Relaxed structures: Fm-3m Pt(100) on Pm-3m Sc3InN(100)

5 cells of Pt(100) on 2 of Sc3InN(100), with [031] along [011]; the film is strained by +1.2% and +1.2% in the plane and −2.0% along its normal. The learned potential PET-MAD placed the film on the substrate, for up to three pairs of terminations. DFT then relaxed up to 6 Å on each side of the interface, with the rest of the substrate held and the rest of the film rigid, and the same atoms of each slab alone.

The interface (In6N6Pt30Sc18), relaxed in r2SCAN+rVV10:
60
Lattice="4.453 4.453 0 -4.453 4.453 0 0 0 38.4" pbc="T T F"
Sc -2.225 2.226 7.671
Sc -2.225 6.679 7.671
In -0.001 4.449 7.758
In -0.001 8.902 7.758
Sc 0.002 2.224 9.838
Sc -2.224 4.449 9.839
Sc 2.229 4.449 9.839
Sc 0.002 6.677 9.838
N -2.227 6.675 9.852
N 2.226 6.675 9.852
Sc -2.224 2.228 12.063
In 0 4.45 12.1
Sc -2.224 6.681 12.063
In 0 8.903 12.1
N -2.227 2.226 14.284
Sc 0 2.227 14.284
N 2.227 2.226 14.284
Sc -2.226 4.453 14.284
Sc 2.226 4.453 14.284
Sc 0 6.679 14.284
In -0.001 0.001 16.455
Sc 2.227 2.227 16.53
In -0.001 4.454 16.455
Sc -2.227 2.227 16.654
N 2.224 2.227 18.507
N -2.228 2.228 18.719
Sc 0.059 2.702 19.044
Sc 2.701 4.399 19.047
Sc -2.703 4.511 19.045
Sc -0.057 6.205 19.047
Pt -2.23 2.229 20.867
Pt 0.44 1.262 21.104
Pt 1.256 4.011 21.103
Pt -1.265 4.9 21.105
Pt -0.449 7.646 21.105
Pt 2.221 2.229 23.058
Pt -0.479 3.078 23.081
Pt -3.08 3.981 23.082
Pt 3.07 4.93 23.081
Pt 0.469 5.833 23.082
Pt 0.453 1.322 24.998
Pt 1.315 3.997 24.998
Pt -1.325 4.914 24.998
Pt 2.221 6.682 25.039
Pt -0.464 7.589 24.998
Pt 2.221 2.229 26.906
Pt -0.45 3.12 26.906
Pt -3.122 4.011 26.906
Pt 3.112 4.901 26.906
Pt 0.44 5.792 26.906
Pt 0.442 1.339 28.828
Pt -2.23 2.23 28.828
Pt 1.332 4.011 28.828
Pt -1.339 4.902 28.828
Pt -0.449 7.574 28.828
Pt 2.224 2.232 30.702
Pt -0.448 3.122 30.702
Pt -3.12 4.013 30.702
Pt 3.114 4.903 30.702
Pt 0.443 5.794 30.702

The strained slab of Fm-3m Pt(100) alone (Pt30), relaxed in r2SCAN+rVV10:
30
Lattice="4.453 4.453 0 -4.453 4.453 0 0 0 23.04" pbc="T T F"
Pt 0.439 1.342 6.765
Pt -2.232 2.234 6.765
Pt 1.329 4.016 6.764
Pt -1.341 4.905 6.764
Pt -0.45 7.578 6.764
Pt 2.218 2.23 8.636
Pt -0.454 3.12 8.637
Pt -3.125 4.012 8.637
Pt 3.108 4.902 8.637
Pt 0.436 5.793 8.637
Pt 0.434 1.338 10.558
Pt 1.324 4.009 10.558
Pt -1.347 4.9 10.558
Pt 2.215 6.681 10.558
Pt -0.457 7.572 10.558
Pt 2.215 2.228 12.479
Pt -0.456 3.118 12.479
Pt -3.128 4.009 12.479
Pt 3.106 4.899 12.479
Pt 0.434 5.79 12.479
Pt 0.436 1.337 14.401
Pt 1.326 4.009 14.401
Pt -1.345 4.9 14.401
Pt 2.217 6.681 14.401
Pt -0.455 7.572 14.401
Pt 2.218 2.23 16.276
Pt -0.454 3.12 16.276
Pt -3.126 4.011 16.276
Pt 3.109 4.902 16.276
Pt 0.437 5.792 16.276

The interface (In6N6Pt30Sc18), relaxed in r2SCAN+rVV10:
60
Lattice="4.453 4.453 0 -4.453 4.453 0 0 0 36" pbc="T T F"
Sc -0.001 2.221 6.528
Sc -2.226 4.449 6.528
Sc 2.227 4.449 6.528
Sc -0.001 6.674 6.528
N -2.227 6.672 6.635
N 2.226 6.672 6.635
Sc -2.224 2.228 8.818
In -4.451 4.45 8.792
In 0.002 4.45 8.792
Sc -2.224 6.681 8.818
N -2.227 2.226 11.039
Sc 0 2.227 11.039
N 2.227 2.226 11.039
Sc -2.226 4.453 11.039
Sc 2.226 4.453 11.039
Sc 0 6.679 11.039
In -0.004 4.466 13.247
In 0.005 8.895 13.246
Sc -2.217 6.676 13.266
Sc 2.218 6.684 13.265
Sc 0.001 2.225 15.348
N -2.174 2.226 15.474
N 2.177 2.23 15.477
Sc 2.224 4.455 15.503
Sc 0.002 6.685 15.457
Sc -2.222 4.455 15.557
In -0.007 4.874 17.736
In 0.015 8.498 17.734
Sc 1.774 2.207 17.887
Sc -1.773 2.256 17.88
Pt -2.217 4.462 19.48
Pt -0.462 0.985 19.895
Pt 0.485 3.497 19.901
Pt 1.282 6.221 19.908
Pt -1.263 7.163 19.904
Pt 1.367 1.772 21.83
Pt -1.346 2.707 21.83
Pt -0.496 5.327 21.835
Pt 0.516 8.061 21.834
Pt 2.238 4.466 21.854
Pt -0.427 0.908 23.755
Pt 0.449 3.572 23.754
Pt -2.216 4.467 23.784
Pt 1.34 6.238 23.757
Pt -1.318 7.149 23.757
Pt 1.347 1.795 25.662
Pt -1.325 2.685 25.662
Pt 2.238 4.467 25.662
Pt -0.434 5.357 25.662
Pt 0.457 8.029 25.662
Pt -0.432 0.905 27.584
Pt 0.458 3.576 27.584
Pt -2.214 4.467 27.584
Pt 1.349 6.248 27.584
Pt -1.323 7.139 27.584
Pt 1.35 1.797 29.459
Pt -1.322 2.688 29.459
Pt 2.24 4.469 29.459
Pt -0.431 5.359 29.459
Pt 0.459 8.031 29.459
